Relaxed structures: BaHf0.25Sn0.75O3/SrZr0.75Hf0.25O3 on BaHf0.25Sn0.75O3(001)

Each layer is strained to the substrate's lattice, and an alloy is one ordered cell. In a superlattice, the layers' middles were held while the interfaces relaxed.

Bulk SrZr0.75Hf0.25O3, strained in its (001) plane, started from a⁻a⁻c⁻ tilts (SrZr0.75Hf0.25O3), relaxed in r2SCAN:
{"group": "P-1", "cell": {"a": 5.859, "b": 5.859, "c": 8.152, "alpha": 90.01, "beta": 90.01, "gamma": 90.0}, "sites": [["Hf", "1h", 0.5, 0.5, 0.5], ["O", "2i", 0.0759, 0.9822, 0.7498], ["O", "2i", 0.2183, 0.718, 0.0396], ["O", "2i", 0.2227, 0.7204, 0.4608], ["O", "2i", 0.2795, 0.2223, 0.461], ["O", "2i", 0.2817, 0.2181, 0.0393], ["O", "2i", 0.425, 0.4831, 0.749], ["Sr", "2i", 0.0061, 0.473, 0.2506], ["Sr", "2i", 0.4939, 0.9728, 0.2507], ["Zr", "1a", 0, 0, 0], ["Zr", "1b", 0, 0, 0.5], ["Zr", "1e", 0.5, 0.5, 0]]}

A superlattice of the two layers (11 Ba, 6 Hf, 72 O, 8 Sn, 13 Sr and 10 Zr atoms), relaxed in r2SCAN:
120
Lattice="5.859 0 0 0 5.859 0 0.0044 -0.0046 49.268" pbc="T T T"
O 4.259 1.327 0.141
O 4.539 4.265 0.14
O 0.127 0.007 2.084
O 2.804 2.937 2.094
Ba 5.849 2.923 2.114
Ba 2.938 5.853 2.115
O 4.41 1.48 4.094
Sn 2.918 2.928 4.148
O 4.378 4.409 4.094
Sn 0.011 5.857 4.143
O 1.486 1.442 4.206
O 1.443 4.372 4.206
O 5.825 0 6.202
O 2.968 2.93 6.205
Ba 5.856 2.929 6.2
Ba 2.934 5.858 6.2
Hf 5.859 0 8.281
O 1.47 1.469 8.281
O 4.39 1.47 8.281
Sn 2.929 2.93 8.281
O 1.469 4.389 8.281
O 4.389 4.39 8.281
Ba 2.929 0 10.368
O 5.859 0 10.363
O 2.929 2.93 10.361
Ba 5.859 2.929 10.368
Sn 5.859 0 12.422
O 1.465 1.466 12.422
O 4.393 1.465 12.421
Sn 2.929 2.93 12.422
O 1.466 4.394 12.422
O 4.394 4.393 12.422
Ba 2.929 0 14.475
O 5.859 0 14.48
O 2.93 2.929 14.483
Ba 5.859 2.93 14.475
O 1.462 1.476 16.54
O 1.47 4.395 16.527
Hf 0.007 0 16.561
O 4.385 1.47 16.594
Sn 2.922 2.932 16.561
O 4.392 4.386 16.583
Ba 2.928 0.005 18.649
O 2.834 2.949 18.64
Ba 5.855 2.935 18.636
O 0.076 5.841 18.642
O 4.416 1.489 20.571
O 4.354 4.435 20.632
Sn 5.85 0.007 20.7
Sn 2.942 2.934 20.697
O 1.509 1.422 20.799
O 1.471 4.403 20.832
O 5.609 0.021 22.729
Sr 2.957 0.059 22.66
O 3.104 2.832 22.729
Ba 0.013 2.953 22.711
O 1.73 4.642 24.538
O 1.272 1.669 24.682
Zr 2.922 2.917 24.822
Zr 0.041 5.835 24.815
O 4.22 1.273 25.05
O 4.613 4.189 25.057
Sr 2.961 5.712 26.817
O 0.41 0.041 26.853
Sr 5.846 2.768 26.852
O 2.533 3.061 26.859
O 4.22 1.295 28.56
O 4.57 4.206 28.592
Hf 2.941 2.933 28.892
Zr 5.856 5.852 28.891
O 1.305 1.639 29.178
O 1.644 4.554 29.215
Sr 2.895 0.159 30.918
O 3.371 2.818 30.919
Sr 0.04 3.084 30.915
O 5.416 5.761 30.926
O 1.281 1.65 32.64
O 1.651 4.579 32.642
Zr 5.861 -0.002 32.963
Zr 2.931 2.928 32.963
O 4.211 1.277 33.284
O 4.581 4.206 33.287
O 0.447 0.102 35.003
Sr 5.825 2.769 35.007
O 2.492 3.026 35.01
Sr 2.968 5.698 35.007
O 4.224 1.301 36.721
O 4.556 4.219 36.72
Zr 5.861 -0.002 37.04
Hf 2.932 2.927 37.04
O 1.308 1.635 37.36
O 1.639 4.553 37.358
Sr 2.896 0.156 39.072
O 3.372 2.828 39.069
Sr 0.038 3.085 39.072
O 5.417 5.752 39.076
O 1.284 1.648 40.789
O 1.651 4.578 40.791
Zr 5.862 -0.002 41.113
Zr 2.933 2.928 41.111
O 4.213 1.278 41.438
O 4.582 4.207 41.44
O 0.447 0.105 43.151
Sr 5.825 2.767 43.161
O 2.493 3.031 43.155
Sr 2.969 5.696 43.161
O 4.209 1.286 44.891
O 4.57 4.206 44.891
Zr 0.013 -0.004 45.186
Hf 2.921 2.925 45.179
O 1.287 1.658 45.492
O 1.661 4.575 45.492
Sr 2.921 0.141 47.245
O 3.313 2.844 47.209
Sr 0.014 3.067 47.247
O 5.486 5.777 47.226
O 1.337 1.585 49.037
O 1.587 4.527 49.037
Hf 5.841 0.02 49.249
Zr 2.955 2.951 49.244
